Relaxed structures: Im-3m W(100) on I4/mmm WSi2(001)

5 cells of W(100) on 5 of WSi2(001), with [021] along [120]; the film is strained by +1.4% and +1.4% in the plane and −0.9% along its normal. The learned potential PET-MAD placed the film on the substrate, for up to three pairs of terminations. DFT then relaxed up to 6 Å on each side of the interface, with the rest of the substrate held and the rest of the film rigid, and the same atoms of each slab alone.

The interface (Si30W55), relaxed in r2SCAN+rVV10:
85
Lattice="3.2036 6.4072 0 -6.4072 3.2036 0 0 0 35.84" pbc="T T F"
Si -1.596 1.6 6.55
Si -4.8 4.804 6.55
Si -1.596 4.804 6.55
Si 1.607 4.804 6.55
Si -1.596 8.007 6.55
W -6.405 3.203 7.827
W -3.201 3.203 7.827
W 0.003 3.203 7.827
W -3.201 6.407 7.827
W 0.003 6.407 7.827
Si -1.598 1.6 9.078
Si -4.802 4.804 9.078
Si -1.598 4.804 9.078
Si 1.605 4.804 9.078
Si -1.598 8.007 9.078
Si -6.406 3.203 10.383
Si -3.202 3.203 10.383
Si 0.001 3.203 10.383
Si -3.202 6.406 10.383
Si 0.001 6.406 10.383
W -1.602 1.602 11.673
W -4.805 4.805 11.673
W -1.602 4.805 11.673
W 1.602 4.805 11.673
W -1.602 8.009 11.673
Si 0 0 12.991
Si -3.225 3.195 12.963
Si 0.008 3.183 12.963
Si -3.212 6.428 12.963
Si 0.021 6.415 12.963
Si -1.602 4.805 14.194
Si -1.604 1.565 14.364
Si -4.842 4.808 14.364
Si 1.639 4.803 14.364
Si -1.599 8.046 14.364
W -3.089 3.307 15.535
W -0.104 3.318 15.535
W -3.098 6.293 15.535
W -0.114 6.302 15.535
W 0 0 15.577
Si -1.602 4.806 17.068
Si 0.406 2.005 17.417
Si -4.404 2.798 17.416
Si 1.198 6.818 17.416
Si -3.613 7.608 17.415
W -1.906 2.623 18.495
W 0.581 4.504 18.495
W -3.787 5.11 18.495
W -1.3 6.991 18.495
W -0.002 0.001 18.737
W 0.336 2.276 20.124
W -4.134 2.868 20.124
W -1.603 4.808 20.055
W 0.927 6.746 20.124
W -3.542 7.338 20.124
W -0.002 0.002 21.712
W -1.919 2.569 21.677
W 0.635 4.492 21.677
W -3.842 5.123 21.677
W -1.288 7.046 21.677
W 0.322 2.248 23.227
W -4.163 2.882 23.227
W -1.603 4.808 23.222
W 0.956 6.733 23.227
W -3.529 7.367 23.227
W -0.002 0.002 24.817
W -1.924 2.565 24.817
W 0.639 4.487 24.817
W -3.846 5.128 24.817
W -1.283 7.05 24.817
W 0.319 2.245 26.338
W -4.166 2.886 26.338
W -1.603 4.808 26.338
W 0.96 6.73 26.338
W -3.525 7.371 26.338
W 0.001 0.003 27.983
W -1.921 2.566 27.983
W 0.642 4.488 27.983
W -3.843 5.129 27.983
W -1.281 7.051 27.983
W 0.326 2.244 29.341
W -4.16 2.885 29.341
W -1.597 4.807 29.341
W 0.966 6.729 29.341
W -3.519 7.369 29.341

The strained slab of Im-3m W(100) alone (W40), relaxed in r2SCAN+rVV10:
40
Lattice="3.2036 6.4072 0 -6.4072 3.2036 0 0 0 24" pbc="T T F"
W -0.003 0.008 6.674
W -1.925 2.571 6.674
W 0.637 4.493 6.674
W -3.848 5.134 6.674
W -1.285 7.056 6.674
W 0.315 2.252 8.025
W -4.17 2.893 8.025
W -1.607 4.815 8.025
W 0.956 6.737 8.025
W -3.529 7.378 8.025
W -0.006 0.009 9.672
W -1.928 2.572 9.672
W 0.635 4.494 9.672
W -3.85 5.135 9.672
W -1.287 7.057 9.672
W 0.315 2.251 11.191
W -4.17 2.892 11.191
W -1.607 4.814 11.191
W 0.955 6.737 11.191
W -3.53 7.377 11.191
W -0.006 0.009 12.795
W -1.928 2.572 12.795
W 0.635 4.494 12.795
W -3.85 5.135 12.795
W -1.287 7.057 12.795
W 0.315 2.252 14.317
W -4.17 2.893 14.317
W -1.607 4.815 14.317
W 0.955 6.737 14.317
W -3.53 7.378 14.317
W -0.003 0.01 15.962
W -1.926 2.573 15.962
W 0.637 4.495 15.962
W -3.848 5.136 15.962
W -1.285 7.058 15.962
W 0.321 2.251 17.32
W -4.164 2.891 17.32
W -1.601 4.814 17.32
W 0.962 6.736 17.32
W -3.523 7.376 17.32
